Relaxed structures from a DFT study of interstitial H in amorphous InGaZnO4

They can include metastable forms and reference structures, such as a clean host or a free molecule. Learned potentials proposed many of the starting structures, and made any amorphous part.

A periodic cell (Ga24HIn24O96Zn24, charge +1), relaxed in r2SCAN:
169
Lattice="12.9591 0 0 0 12.9591 0 0 0 12.9591" pbc="T T T"
O 7.54 0.424 0.143
Zn 1.178 10.145 0.229
O 10.394 0.624 0.263
O 3.329 5.764 0.319
In 5.36 6.205 0.421
Zn 11.27 9.799 0.527
In 10.22 2.66 0.608
Zn 8.758 8.297 0.805
In 12.009 6.912 0.969
Zn 11.831 12.723 1.115
O 0.438 0.941 1.153
O 7.644 6.803 1.21
O 2.784 9.665 1.151
O 9.604 4.525 1.273
O 12.642 10.964 1.287
O 6.664 2.561 1.533
In 2.52 4.292 1.599
O 10.472 8.335 1.56
In 4.355 11.016 1.584
O 3.485 12.897 1.607
O 6.078 9.577 1.673
O 8.934 11.387 1.691
Ga 7.092 0.822 1.896
O 4.013 2.928 2.016
Zn 1.638 12.644 2.096
O 0.809 7.002 2.24
O 5.603 5.358 2.286
Ga 7.337 10.797 2.335
O 0.617 3.959 2.419
O 6.163 12.271 2.461
O 10.921 2.516 2.633
In 2.279 8.338 2.635
Ga 5.632 3.556 2.689
Ga 3.692 1.328 2.8
O 11.466 6 2.956
Ga 7.629 6.288 3.004
O 4.142 7.652 3.043
O 8.479 0.934 3.103
In 12.872 2.045 3.053
Ga 12.56 10.909 3.233
Zn 9.835 12.469 3.203
O 11.712 12.565 3.155
In 10.146 4.339 3.322
Ga 0.35 5.563 3.287
O 1.415 11.199 3.33
O 1.943 1.309 3.461
O 2.841 5.177 3.583
Zn 10.606 7.857 3.634
O 8.097 4.605 3.671
O 4.218 10.675 3.795
Ga 4.569 5.987 3.864
In 5.503 8.986 3.902
O 7.385 9.975 3.946
O 11.886 9.384 3.958
O 5.036 1.319 4.089
O 8.798 7.313 4.148
O 6.313 6.952 4.162
Zn 5.15 12.323 4.41
O 5.345 4.095 4.493
O 1.955 8.853 4.661
Ga 2.449 10.775 4.88
In 8.061 1.025 5.068
O 12.925 1.685 5.137
O 0.508 5.445 5.107
O 9.451 12.065 5.17
Ga 1.743 1.058 5.341
Zn 7.167 4.464 5.335
O 3.078 12.583 5.303
O 10.835 4.069 5.378
Zn 8.15 10.66 5.515
In 2.405 4.737 5.639
O 11.29 7.239 5.608
Ga 7.476 7.646 5.575
O 6.743 12.395 5.703
O 4.015 6.245 5.759
In 12.891 8.915 5.773
In 4.856 2.528 5.922
O 0.662 10.914 5.928
O 2.646 2.636 6.046
O 7.073 2.6 6.039
Ga 11.819 5.495 5.956
O 5.952 8.754 6.048
Zn 11.44 2.332 6.166
In 3.044 8.076 6.356
O 9.6 1.466 6.549
O 8.646 8.945 6.484
O 7.106 6.008 6.582
O 3.385 10.168 6.598
Ga 10.234 8.026 6.916
Ga 9.969 12.572 6.873
O 1.154 7.865 7.146
O 1.453 0.333 7.215
O 11.389 9.411 7.262
O 4.8 0.969 7.393
Ga 5.346 6.008 7.375
Ga 0.177 11.886 7.357
In 3.41 12.175 7.366
O 4.844 4.171 7.52
Ga 6.39 12.735 7.483
Zn 8.168 2.414 7.684
O 12.172 5.481 7.745
O 11.57 12.774 7.676
O 2.051 4.942 7.762
Zn 1.555 2.187 7.92
O 4.284 7.459 8.032
In 5.322 9.434 7.991
O 8.697 11.738 7.957
O 12.523 2.501 8.069
O 9.627 6.868 8.184
O 5.284 11.487 8.17
Zn 8.098 5.708 8.442
Zn 8.566 9.793 8.362
O 7.156 0.968 8.652
Ga 3.421 4.185 8.733
In 0.845 6.525 8.662
O 8.377 3.845 8.859
Ga 12.19 4.085 8.898
Zn 11.883 9.534 9.119
O 0.183 11.022 9.059
O 3.033 2.43 9.185
O 6.252 6.101 9.153
O 7.01 9.12 9.21
Zn 11.724 1.046 9.265
O 2.616 12.46 9.439
In 5.096 1.602 9.467
Zn 8.606 0.02 9.601
H 2.749 0.458 9.588
O 9.914 1.457 9.741
O 12.299 7.708 9.81
O 9.933 9.317 9.82
O 4.047 9.495 9.782
O 10.816 4.409 10.103
Ga 9.39 3.172 10.233
O 0.449 4.675 10.184
O 3.884 5.168 10.245
In 10.325 7.05 10.163
In 4.019 7.447 10.164
O 1.992 7.064 10.43
Zn 7.042 7.633 10.409
Ga 0.953 12.018 10.374
Zn 5.953 4.705 10.451
O 4.951 0.014 10.745
O 0.16 0.693 10.654
O 6.003 2.832 10.763
O 8.467 6.419 10.79
In 3.86 11.199 10.875
O 8.193 11.838 11.117
Ga 9.045 10.156 11.188
Zn 0.481 7.679 11.434
Ga 12.026 4.835 11.642
In 2.189 5.126 11.587
O 1.857 11.194 11.701
O 5.439 7.625 11.777
Zn 6.364 12.478 11.876
O 8.798 3.234 11.97
O 10.766 6.212 12.196
O 7.974 9.063 12.206
In 0.615 1.966 12.299
O 6.562 4.881 12.349
O 10.3 10.916 12.304
O 11.888 3.154 12.375
Zn 6.818 2.865 12.516
O 0.362 5.884 12.532
O 5.165 10.978 12.52
O 2.08 3.316 12.626
In 8.633 5.409 12.646
Zn 6.062 9.274 12.654
O 12.808 8.698 12.85
Ga 9.119 12.306 12.927

A periodic cell (Ga24HIn24O96Zn24, charge +1), relaxed in HSE06:
169
Lattice="12.9591 0 0 0 12.9591 0 0 0 12.9591" pbc="T T T"
O 7.521 0.43 0.149
Zn 1.187 10.135 0.221
O 10.377 0.627 0.287
O 3.337 5.742 0.298
In 5.36 6.173 0.393
Zn 11.295 9.804 0.514
In 10.241 2.661 0.596
Zn 8.77 8.287 0.802
In 12.029 6.92 0.955
Zn 11.826 12.731 1.138
O 0.429 0.953 1.164
O 7.667 6.788 1.212
O 2.769 9.67 1.187
O 9.607 4.506 1.26
O 12.659 10.966 1.286
O 6.652 2.567 1.54
O 10.495 8.331 1.539
In 2.532 4.296 1.589
In 4.338 11.013 1.593
O 3.472 12.888 1.621
O 6.052 9.593 1.684
O 8.894 11.397 1.695
Ga 7.091 0.834 1.903
O 4.002 2.923 2.005
Zn 1.626 12.651 2.119
O 0.817 7.013 2.239
O 5.575 5.369 2.269
Ga 7.301 10.815 2.341
O 0.642 3.972 2.413
O 6.146 12.292 2.462
O 10.952 2.535 2.614
Ga 5.61 3.57 2.671
In 2.277 8.342 2.66
Ga 3.687 1.329 2.797
O 11.477 5.996 2.933
Ga 7.652 6.316 3.009
O 8.463 0.939 3.125
In 12.893 2.079 3.052
O 4.128 7.672 3.091
Ga 12.553 10.898 3.229
Zn 9.805 12.453 3.213
O 11.677 12.526 3.152
In 10.163 4.338 3.302
Ga 0.358 5.571 3.275
O 1.395 11.213 3.359
O 1.944 1.318 3.462
O 2.856 5.17 3.582
Zn 10.621 7.855 3.627
O 8.138 4.649 3.677
O 4.212 10.679 3.801
Ga 4.571 5.997 3.861
In 5.493 8.997 3.921
O 11.899 9.376 3.973
O 7.352 10.003 3.953
O 5.005 1.324 4.1
O 6.317 6.959 4.149
O 8.793 7.363 4.14
Zn 5.15 12.329 4.407
O 5.353 4.093 4.478
O 1.947 8.857 4.673
Ga 2.44 10.773 4.89
In 8.058 1.02 5.082
O 12.931 1.683 5.12
O 0.52 5.439 5.09
O 9.441 12.057 5.185
Ga 1.748 1.065 5.338
Zn 7.167 4.459 5.31
O 3.064 12.579 5.314
O 10.86 4.067 5.354
Zn 8.169 10.637 5.514
In 2.413 4.748 5.632
O 11.29 7.224 5.61
Ga 7.473 7.651 5.571
O 6.737 12.421 5.71
O 4.009 6.258 5.76
In 12.892 8.92 5.787
In 4.856 2.532 5.916
Ga 11.837 5.488 5.945
O 2.651 2.65 6.035
O 7.068 2.598 6.034
O 0.671 10.9 5.965
O 5.959 8.755 6.052
Zn 11.444 2.327 6.155
In 3.041 8.078 6.363
O 9.592 1.459 6.543
O 8.653 8.929 6.495
O 7.107 6.011 6.568
O 3.381 10.158 6.599
Ga 10.238 8.004 6.917
Ga 9.968 12.572 6.878
O 1.157 7.853 7.141
O 1.457 0.336 7.214
O 11.391 9.381 7.27
O 4.78 0.982 7.401
Ga 5.355 6.013 7.373
Ga 0.178 11.898 7.365
In 3.399 12.166 7.359
O 4.839 4.185 7.505
Ga 6.35 12.758 7.471
Zn 8.151 2.401 7.688
O 12.185 5.47 7.732
O 11.577 12.793 7.655
O 2.057 4.949 7.751
Zn 1.566 2.189 7.914
O 4.299 7.464 8.035
In 5.329 9.434 7.994
O 8.738 11.722 7.977
O 12.532 2.505 8.078
O 5.268 11.482 8.134
O 9.633 6.867 8.204
Zn 8.111 5.688 8.412
Zn 8.576 9.782 8.375
O 7.144 0.952 8.648
Ga 3.424 4.194 8.72
In 0.842 6.521 8.653
O 8.401 3.834 8.852
Ga 12.2 4.088 8.897
O 6.276 6.084 9.142
Zn 11.877 9.534 9.123
O 0.156 11.046 9.072
O 3.044 2.443 9.179
O 7.005 9.113 9.204
Zn 11.728 1.046 9.267
O 2.61 12.451 9.43
In 5.076 1.59 9.481
Zn 8.603 0.007 9.596
H 2.746 0.443 9.578
O 9.916 1.444 9.746
O 12.29 7.699 9.802
O 4.061 9.494 9.787
O 9.928 9.317 9.852
O 10.834 4.383 10.105
Ga 9.405 3.161 10.228
O 0.454 4.69 10.177
O 3.88 5.176 10.232
In 10.319 7.066 10.178
In 4.006 7.455 10.159
Zn 5.947 4.693 10.445
O 1.994 7.059 10.411
Zn 7.034 7.616 10.396
Ga 0.955 12.022 10.378
O 0.171 0.693 10.674
O 4.947 12.949 10.731
O 5.987 2.82 10.757
O 8.481 6.449 10.835
In 3.855 11.189 10.876
O 8.191 11.841 11.134
Ga 9.04 10.163 11.213
Zn 0.471 7.654 11.418
Ga 12.034 4.832 11.637
In 2.191 5.119 11.576
O 1.864 11.181 11.686
O 5.424 7.613 11.774
Zn 6.351 12.456 11.887
O 8.81 3.231 11.961
O 10.789 6.207 12.188
O 7.966 9.087 12.233
In 0.619 1.965 12.314
O 6.575 4.874 12.338
O 10.288 10.925 12.326
O 11.905 3.155 12.377
Zn 6.833 2.854 12.505
O 0.373 5.881 12.526
O 5.14 10.968 12.526
O 2.072 3.319 12.616
In 8.639 5.396 12.649
Zn 6.052 9.266 12.666
O 12.819 8.694 12.832
Ga 9.104 12.315 12.94

A periodic cell (Ga24HIn24O96Zn24, charge -1), relaxed in r2SCAN:
169
Lattice="12.9591 0 0 0 12.9591 0 0 0 12.9591" pbc="T T T"
O 7.525 0.386 0.144
Zn 1.194 10.161 0.211
O 10.38 0.582 0.257
O 3.319 5.761 0.274
In 5.349 6.198 0.386
Zn 11.29 9.773 0.511
In 10.231 2.63 0.582
Zn 8.744 8.309 0.76
In 12.002 6.896 0.955
Zn 11.874 12.687 1.02
O 0.457 0.932 1.099
O 9.62 4.503 1.246
O 7.655 6.792 1.188
O 2.772 9.663 1.171
O 12.636 10.927 1.305
O 6.628 2.554 1.496
O 10.45 8.318 1.548
In 2.508 4.307 1.569
O 6.063 9.586 1.649
In 4.336 11.034 1.556
O 3.477 12.919 1.639
O 8.917 11.402 1.739
Ga 7.064 0.818 1.888
O 3.969 2.925 2.039
Zn 1.634 12.646 2.119
O 5.563 5.357 2.247
O 0.804 7.002 2.219
Ga 7.314 10.794 2.338
O 0.612 3.941 2.4
O 6.149 12.266 2.453
O 10.926 2.506 2.603
Ga 5.605 3.555 2.661
In 2.25 8.359 2.655
Ga 3.644 1.339 2.861
O 11.474 5.995 2.933
Ga 7.642 6.303 2.981
O 4.122 7.676 3.048
O 8.471 0.969 3.074
In 12.868 2.009 3.057
O 11.732 12.609 3.109
Ga 12.547 10.933 3.234
Zn 9.851 12.511 3.174
In 10.152 4.334 3.29
Ga 0.367 5.553 3.265
O 1.403 11.193 3.346
O 1.903 1.253 3.515
O 2.812 5.224 3.537
O 8.097 4.613 3.626
Zn 10.611 7.865 3.615
Ga 4.559 5.997 3.833
O 4.194 10.699 3.788
In 5.471 9.006 3.91
O 7.365 9.96 3.942
O 11.854 9.421 3.969
O 5.063 1.317 4.065
O 6.313 6.963 4.118
O 8.804 7.314 4.13
Zn 5.105 12.335 4.433
O 5.356 4.113 4.455
O 1.915 8.86 4.667
Ga 2.427 10.809 4.918
In 8.056 1.023 5.041
O 12.899 1.77 5.139
O 0.502 5.45 5.086
O 9.469 12.047 5.13
O 10.789 4.112 5.342
Zn 7.17 4.473 5.291
O 3.057 12.603 5.389
Ga 1.711 1.178 5.487
Ga 7.472 7.649 5.544
Zn 8.147 10.667 5.497
In 2.405 4.737 5.609
O 11.288 7.25 5.576
O 4.018 6.257 5.719
O 6.75 12.4 5.667
O 2.778 2.703 5.844
In 12.876 8.953 5.784
In 4.881 2.529 5.906
Ga 11.813 5.504 5.929
O 7.089 2.619 6.007
O 5.962 8.742 6.032
O 0.669 10.935 5.969
Zn 11.415 2.394 6.189
In 3.027 8.065 6.347
O 9.573 1.431 6.518
O 7.103 6.007 6.548
O 8.646 8.938 6.453
O 3.419 10.132 6.558
Ga 9.983 12.55 6.84
Ga 10.224 8.008 6.893
O 1.138 7.913 7.157
O 1.364 0.427 7.262
O 11.357 9.394 7.263
O 4.824 0.973 7.385
Ga 5.341 6.001 7.352
Ga 0.228 11.888 7.442
In 3.421 12.118 7.429
O 4.842 4.179 7.494
Ga 6.397 12.75 7.451
Zn 8.177 2.401 7.657
O 2.096 5.079 7.71
O 12.159 5.519 7.72
O 11.544 12.681 7.718
O 8.695 11.72 7.918
O 12.108 2.542 8.026
O 4.293 7.455 8.006
In 5.353 9.409 7.991
O 5.363 11.451 8.119
O 9.614 6.852 8.158
Zn 8.588 9.789 8.333
Zn 8.09 5.691 8.413
O 7.183 0.967 8.619
In 0.828 6.541 8.642
Ga 3.37 4.185 8.658
O 8.435 3.835 8.813
Ga 12.135 4.102 8.859
Zn 1.841 1.207 9.009
O 6.267 6.087 9.126
Zn 11.862 9.547 9.12
O 0.204 10.966 9.081
Zn 11.663 1.07 9.199
O 7.054 9.083 9.192
O 3.164 2.515 9.338
O 2.627 12.352 9.322
In 5.091 1.578 9.477
Zn 8.586 12.955 9.588
O 9.889 1.413 9.848
O 12.279 7.699 9.806
O 9.922 9.297 9.819
O 4.125 9.487 9.794
O 10.785 4.472 10.118
O 0.43 4.657 10.141
In 10.322 7.01 10.14
In 3.998 7.453 10.136
Ga 9.397 3.163 10.222
O 3.876 5.194 10.187
O 0.404 0.902 10.392
Zn 5.914 4.691 10.419
O 1.972 7.071 10.415
Zn 7.033 7.614 10.416
O 5.01 0.004 10.733
O 6.084 2.826 10.713
Ga 0.559 11.894 10.656
O 8.468 6.402 10.784
In 3.756 11.285 10.754
O 8.17 11.806 11.096
Ga 8.968 10.109 11.158
Zn 0.465 7.673 11.423
In 2.192 5.117 11.533
Ga 12.021 4.824 11.622
H 12.226 11.786 11.566
O 5.416 7.605 11.758
O 1.89 11.251 11.75
Zn 6.35 12.405 11.885
O 8.805 3.232 11.964
In 0.645 1.966 12.249
O 10.766 6.214 12.207
O 7.89 9.01 12.166
O 11.892 3.127 12.338
O 6.555 4.877 12.324
O 10.15 10.796 12.384
Zn 6.819 2.858 12.485
O 0.363 5.863 12.507
O 5.077 10.971 12.479
O 2.091 3.327 12.6
In 8.632 5.395 12.635
Zn 5.976 9.286 12.613
O 12.823 8.686 12.853
Ga 9.091 12.267 12.946

A periodic cell (Ga24HIn24O96Zn24, charge -1), relaxed in HSE06:
169
Lattice="12.9591 0 0 0 12.9591 0 0 0 12.9591" pbc="T T T"
O 7.508 0.387 0.148
Zn 1.203 10.151 0.205
O 10.365 0.585 0.28
O 3.323 5.741 0.251
In 5.346 6.167 0.356
Zn 11.313 9.778 0.5
In 10.251 2.629 0.572
Zn 8.757 8.301 0.755
In 12.022 6.906 0.943
Zn 11.871 12.693 1.043
O 0.449 0.945 1.109
O 9.618 4.48 1.236
O 7.682 6.778 1.189
O 2.757 9.669 1.207
O 12.654 10.926 1.309
O 6.616 2.557 1.502
O 10.473 8.315 1.53
In 2.52 4.311 1.557
In 4.319 11.033 1.562
O 6.036 9.604 1.657
O 8.879 11.408 1.74
O 3.463 12.909 1.654
Ga 7.066 0.828 1.891
O 3.958 2.919 2.025
Zn 1.622 12.655 2.148
O 5.535 5.367 2.226
O 0.811 7.016 2.218
Ga 7.28 10.81 2.343
O 0.637 3.955 2.39
O 6.134 12.288 2.453
O 10.96 2.526 2.584
Ga 5.583 3.568 2.642
In 2.249 8.363 2.679
Ga 3.638 1.341 2.858
O 11.487 5.992 2.909
Ga 7.666 6.331 2.985
O 8.458 0.972 3.091
In 12.891 2.046 3.059
O 4.108 7.696 3.096
O 11.702 12.575 3.105
Ga 12.54 10.924 3.233
Zn 9.824 12.492 3.183
In 10.171 4.335 3.271
Ga 0.378 5.562 3.252
O 1.383 11.21 3.381
O 1.904 1.266 3.52
O 2.825 5.221 3.53
O 8.139 4.656 3.631
Zn 10.626 7.866 3.61
Ga 4.562 6.007 3.829
O 4.191 10.706 3.795
In 5.46 9.017 3.933
O 7.333 9.985 3.949
O 11.866 9.417 3.988
O 5.034 1.321 4.075
O 6.317 6.966 4.104
O 8.799 7.364 4.123
O 5.363 4.112 4.436
Zn 5.114 12.339 4.423
O 1.907 8.864 4.678
Ga 2.418 10.808 4.931
In 8.056 1.025 5.05
O 12.906 1.774 5.126
O 0.515 5.445 5.069
O 9.464 12.037 5.14
O 10.814 4.115 5.317
Zn 7.17 4.471 5.267
O 3.039 12.601 5.407
Ga 1.713 1.188 5.497
Ga 7.468 7.652 5.54
Zn 8.162 10.649 5.495
In 2.414 4.746 5.6
O 11.288 7.239 5.577
O 4.011 6.265 5.719
O 6.753 12.427 5.668
O 2.784 2.718 5.834
In 12.878 8.959 5.8
In 4.88 2.533 5.899
Ga 11.832 5.501 5.915
O 7.085 2.62 5.998
O 5.967 8.737 6.035
O 0.685 10.917 6.018
Zn 11.421 2.396 6.184
In 3.025 8.064 6.35
O 9.565 1.424 6.511
O 7.102 6.009 6.535
O 8.652 8.924 6.464
O 3.422 10.117 6.554
Ga 9.979 12.549 6.842
Ga 10.227 7.988 6.893
O 1.143 7.897 7.149
O 1.353 0.444 7.269
O 11.362 9.365 7.271
O 4.822 0.986 7.389
Ga 5.348 6.003 7.351
In 3.429 12.104 7.417
Ga 6.378 12.767 7.441
O 4.837 4.189 7.48
Ga 0.232 11.902 7.461
Zn 8.163 2.392 7.658
O 2.099 5.075 7.701
O 12.172 5.513 7.706
O 11.546 12.691 7.7
O 8.722 11.708 7.93
O 12.092 2.556 8.03
O 4.305 7.455 8.007
In 5.358 9.403 7.992
O 5.365 11.439 8.071
O 9.619 6.851 8.175
Zn 8.592 9.778 8.344
Zn 8.099 5.674 8.385
O 7.179 0.954 8.617
Ga 3.371 4.182 8.645
In 0.831 6.534 8.631
O 8.45 3.825 8.809
Ga 12.132 4.113 8.858
Zn 1.854 1.189 9.022
O 6.287 6.071 9.119
Zn 11.854 9.544 9.124
O 0.166 10.995 9.109
Zn 11.662 1.074 9.189
O 7.047 9.073 9.186
O 3.173 2.515 9.328
O 2.65 12.338 9.293
In 5.079 1.561 9.486
Zn 8.587 12.945 9.585
O 12.271 7.686 9.797
O 9.915 9.295 9.845
O 4.133 9.483 9.792
O 9.89 1.407 9.852
O 10.792 4.463 10.121
O 0.429 4.667 10.134
In 3.988 7.457 10.129
Ga 9.408 3.157 10.217
O 3.869 5.196 10.174
In 10.318 7.018 10.15
O 0.414 0.897 10.417
Zn 5.907 4.677 10.412
O 1.975 7.063 10.395
Zn 7.029 7.6 10.408
O 6.062 2.812 10.712
In 3.745 11.276 10.743
Ga 0.531 11.9 10.689
O 5.011 12.935 10.714
O 8.483 6.431 10.829
O 8.172 11.808 11.111
Ga 8.968 10.114 11.181
Zn 0.456 7.648 11.406
In 2.192 5.111 11.52
Ga 12.028 4.824 11.618
H 12.211 11.803 11.62
O 1.887 11.239 11.731
O 5.401 7.594 11.755
Zn 6.337 12.384 11.893
O 8.815 3.23 11.957
O 10.789 6.209 12.205
O 7.883 9.031 12.187
In 0.646 1.968 12.264
O 11.904 3.128 12.334
O 6.568 4.87 12.313
O 10.143 10.803 12.404
Zn 6.833 2.849 12.474
O 0.374 5.86 12.501
O 5.049 10.962 12.482
O 2.082 3.331 12.588
In 8.639 5.383 12.639
Zn 5.965 9.281 12.622
O 12.834 8.681 12.833
Ga 9.079 12.275 12.955

A periodic cell (Ga24HIn24O96Zn24, charge -1), relaxed in r2SCAN:
169
Lattice="12.9591 0 0 0 12.9591 0 0 0 12.9591" pbc="T T T"
O 7.555 0.473 0.117
O 10.43 0.601 0.228
Zn 1.174 10.165 0.222
O 3.31 5.787 0.262
In 5.351 6.18 0.376
Zn 11.261 9.781 0.519
In 10.231 2.632 0.577
Zn 8.759 8.288 0.8
In 12.013 6.894 0.975
O 0.487 0.906 1.086
Zn 11.882 12.7 1.06
O 7.659 6.778 1.201
O 2.781 9.709 1.172
O 9.627 4.485 1.271
O 12.614 10.927 1.324
O 6.501 2.587 1.451
In 2.471 4.346 1.554
O 10.473 8.318 1.565
In 4.391 11.041 1.61
O 3.476 12.902 1.632
O 6.155 9.626 1.736
O 8.969 11.503 1.694
Ga 7.049 0.891 1.857
O 3.888 2.951 2.04
Zn 1.636 12.601 2.116
O 5.528 5.37 2.251
O 0.788 7.056 2.268
O 0.602 3.948 2.417
Ga 7.41 10.876 2.402
O 6.199 12.311 2.458
O 10.94 2.457 2.602
Ga 5.524 3.561 2.673
In 2.28 8.39 2.662
Ga 3.613 1.345 2.828
O 11.482 5.964 2.947
O 8.438 1.232 3.001
Ga 7.668 6.311 2.999
In 12.882 2.002 3.077
O 4.154 7.752 3.104
O 11.769 12.651 3.121
Zn 9.876 12.843 3.059
In 10.162 4.28 3.318
Ga 0.396 5.568 3.287
Ga 12.515 10.94 3.27
O 1.385 11.164 3.361
O 1.882 1.231 3.504
O 2.789 5.287 3.529
Zn 10.643 7.8 3.643
O 8.124 4.634 3.655
Ga 4.56 6.041 3.832
O 4.235 10.72 3.813
In 5.577 9.061 3.941
O 5.013 1.366 4.032
O 11.779 9.449 4.035
O 7.525 10.02 4
O 6.334 6.966 4.127
O 8.809 7.345 4.126
O 5.312 4.125 4.464
Zn 5.091 12.381 4.476
O 1.913 8.867 4.681
Ga 2.419 10.806 4.939
O 9.292 12.32 4.879
In 7.984 1.069 5
O 0.522 5.416 5.102
O 12.904 1.737 5.177
Zn 8.914 10.386 5.226
Zn 7.133 4.472 5.28
O 10.826 4 5.369
O 3.024 12.608 5.382
Ga 1.722 1.154 5.464
In 2.437 4.738 5.612
O 11.291 7.151 5.575
Ga 7.478 7.62 5.582
O 4.03 6.259 5.727
O 6.588 12.629 5.701
In 12.893 8.901 5.796
In 4.877 2.49 5.935
O 2.757 2.692 5.863
Ga 11.836 5.408 5.932
O 7.058 2.663 6.029
O 0.623 10.916 5.966
O 5.959 8.71 6.051
Zn 11.373 2.211 6.232
In 3.071 8.081 6.338
H 10.249 10.779 6.355
O 8.722 8.786 6.501
O 9.531 1.402 6.571
O 7.098 5.987 6.568
O 3.408 10.164 6.576
Ga 9.884 12.405 6.722
Ga 10.283 7.852 6.972
O 1.194 7.886 7.154
O 1.368 0.375 7.28
Ga 5.336 6.001 7.361
O 11.502 9.135 7.379
Ga 0.101 11.921 7.363
In 3.427 12.185 7.439
O 4.734 0.99 7.454
O 4.821 4.184 7.51
Ga 6.519 12.666 7.521
O 11.474 12.812 7.598
Zn 8.121 2.365 7.675
O 2.077 5.071 7.715
O 12.171 5.46 7.729
O 8.467 11.815 7.929
O 4.308 7.462 8.02
In 5.344 9.434 7.992
O 12.429 2.463 8.158
O 9.649 6.72 8.233
O 5.337 11.473 8.18
Zn 8.545 9.836 8.267
Zn 8.075 5.644 8.413
In 0.823 6.551 8.646
O 7.08 1.017 8.706
Zn 1.369 1.746 8.658
Ga 3.358 4.194 8.667
O 8.386 3.8 8.857
Ga 12.162 4.082 8.902
O 6.273 6.085 9.145
O 0.027 11.104 9.092
Zn 11.591 0.978 9.221
O 7.052 9.089 9.178
Zn 11.867 9.535 9.204
O 2.966 2.532 9.311
O 2.693 12.257 9.374
In 4.935 1.533 9.501
Zn 8.518 0.049 9.613
O 9.9 9.322 9.78
O 4.128 9.458 9.822
O 9.877 1.408 9.888
O 12.286 7.68 9.87
O 10.8 4.413 10.13
Ga 9.382 3.157 10.245
O 0.438 4.673 10.177
O 3.877 5.195 10.191
In 10.32 7.01 10.194
In 4.023 7.431 10.153
Ga 1.094 12.037 10.254
O 0.347 0.821 10.42
Zn 5.914 4.665 10.399
O 1.984 7.071 10.42
Zn 7.037 7.622 10.394
O 5.902 2.813 10.74
O 4.953 0.013 10.841
In 3.847 11.212 10.841
O 8.468 6.454 10.865
O 8.183 11.826 11.132
Ga 9.027 10.143 11.164
In 2.198 5.108 11.526
Zn 0.501 7.657 11.464
Ga 12.041 4.811 11.656
O 1.814 11.248 11.725
O 5.453 7.628 11.786
Zn 6.36 12.451 11.928
O 8.774 3.227 11.978
In 0.664 1.938 12.246
O 10.781 6.176 12.227
O 7.97 9.082 12.229
O 6.553 4.872 12.304
O 10.294 10.89 12.288
O 11.915 3.111 12.353
Zn 6.75 2.845 12.458
O 5.146 10.949 12.54
O 2.084 3.327 12.595
O 0.383 5.853 12.555
In 8.618 5.374 12.666
Zn 6.064 9.27 12.697
O 12.816 8.69 12.862
Ga 9.118 12.31 12.902
